Computed properties of AgAl2Te3I (Cm)

AgAl2Te3I was modelled from AgGa2S3I (Cm; itself a constructed crystal) by replacing Ga by Al, then replacing S by Te.

How was it computed?
We optimised the atoms and lattice with plane-wave r2SCAN in our DFT code, keeping the symmetry. We then ran the hybrid HSE06 (our DFT code) on the result. For comparison we relaxed it with PBEsol (Quantum ESPRESSO).

Computing times, on virtual CPUs of a shared AMD EPYC server
Method | k-points | One run
r2SCAN (our DFT code) | 6×6×3 | 1.8 min on 1 CPU
r2SCAN (GPAW) | 6×6×3 | not given
PBEsol (Quantum ESPRESSO) | 6×6×3 | not given
r2SCAN+D4 (VASP) | 6×6×3 | not given
OFR2 (VASP) | 6×6×3 | not given
SCAN0 (VASP) | 4×4×2 | not given
HSE06 (our DFT code) | 6×6×3 | 97 s on 4 CPUs
One run is the wall time to compute the 7-atom cell from scratch, at fixed geometry with those k-points, plus any analysis of its bands, orbitals and charges, which differs between methods.

Spin-orbit coupling is left out of the properties listed below, though the crystal holds I and Te. The formation energy's elemental references include the I2 molecule.

What does the calculation predict?
Band gap (eV): r2SCAN gives 1.67, HSE06 gives 2.06, PBEsol gives 1.12
Formation energy (eV/atom): r2SCAN gives −0.556, PBEsol gives −0.409
Volume per atom (Å³): r2SCAN gives 33.76, PBEsol gives 32.41

In r2SCAN the gap is direct; the valence edge is mainly Te p. SCAN0 typically makes a semiconductor's gap 0.7 eV too wide. The hybrid SCAN0 in the program VASP disagrees on the band gap, giving 2.91 eV.

What is known of its stability?
At 0 K, the machine-learned potential MACE-MPA-0 finds no imaginary vibration in a supercell of 56 atoms.

Where are the atoms?
The crystal is monoclinic (Cm). Its primitive cell in POSCAR format:
AgAl2Te3I
1.0
7.1364 -2.1183 0.0319
7.1364 2.1183 0.0319
-1.2454 0 7.8103
Te Al Ag I
3 2 1 1
Direct
0.5531 0.5531 0.2209
0.2997 0.2997 0.4708
0.0524 0.0524 0.693
0.7382 0.7382 0.2788
0.4894 0.4894 0.5151
0.9888 0.9888 0.0022
0.7844 0.7844 0.9795

Ag has 1 I at 2.89 and 3 Te at 2.74 to 2.80 Å.